Relaxed structures from a DFT study of these cases:
- the sublimation Mo2Cl10(s) → Mo2Cl10(g); molecular crystal, 1 formula unit per primitive cell
- the sublimation 1/2 Mo2Cl10(s) → MoCl5(g); molecular crystal, 1 formula unit per primitive cell
- gaseous Mo2Cl10 in the saturated vapor over solid Mo2Cl10; molecular crystal, 1 formula unit per primitive cell
- gaseous MoCl5 in the saturated vapor over solid Mo2Cl10; molecular crystal, 1 formula unit per primitive cell
- gaseous MoCl5, the monomer of Mo2Cl10; 1 formula unit per primitive cell

They can include metastable forms, forms that only their symmetry keeps from distorting, and reference structures, such as a clean host or a free molecule. Many lattices were held, and may come from another functional.

The crystal (Mo2Cl10, net moment 2 μB), relaxed in rev-vdW-DF2 with the lattice free:
{"group": "P-1", "cell": {"a": 6.049, "b": 6.578, "c": 8.942, "alpha": 108.45, "beta": 90.15, "gamma": 116.7}, "sites": [["Cl", "2i", 0.0717, 0.3121, 0.0617], ["Cl", "2i", 0.1231, 0.1209, 0.3526], ["Cl", "2i", 0.2494, 0.6908, 0.4535], ["Cl", "2i", 0.3079, 0.5052, 0.7436], ["Cl", "2i", 0.4465, 0.083, 0.8407], ["Mo", "2i", 0.1056, 0.7176, 0.7187]]}

A free molecule (10 Cl and 2 Mo atoms, net moment 2 μB), relaxed in rev-vdW-DF2:
12
pbc="F F F"
Cl 0.118 -1.415 -2.41
Cl -2.928 -0.078 -2.453
Cl -2.661 -0.026 0.863
Cl -2.351 -2.914 -0.759
Cl -0.118 1.415 2.41
Cl 2.661 0.026 -0.863
Cl 2.351 2.914 0.759
Cl 2.928 0.078 2.453
Cl -0.286 1.407 -0.84
Cl 0.286 -1.407 0.84
Mo -1.466 -0.831 -0.892
Mo 1.466 0.831 0.892
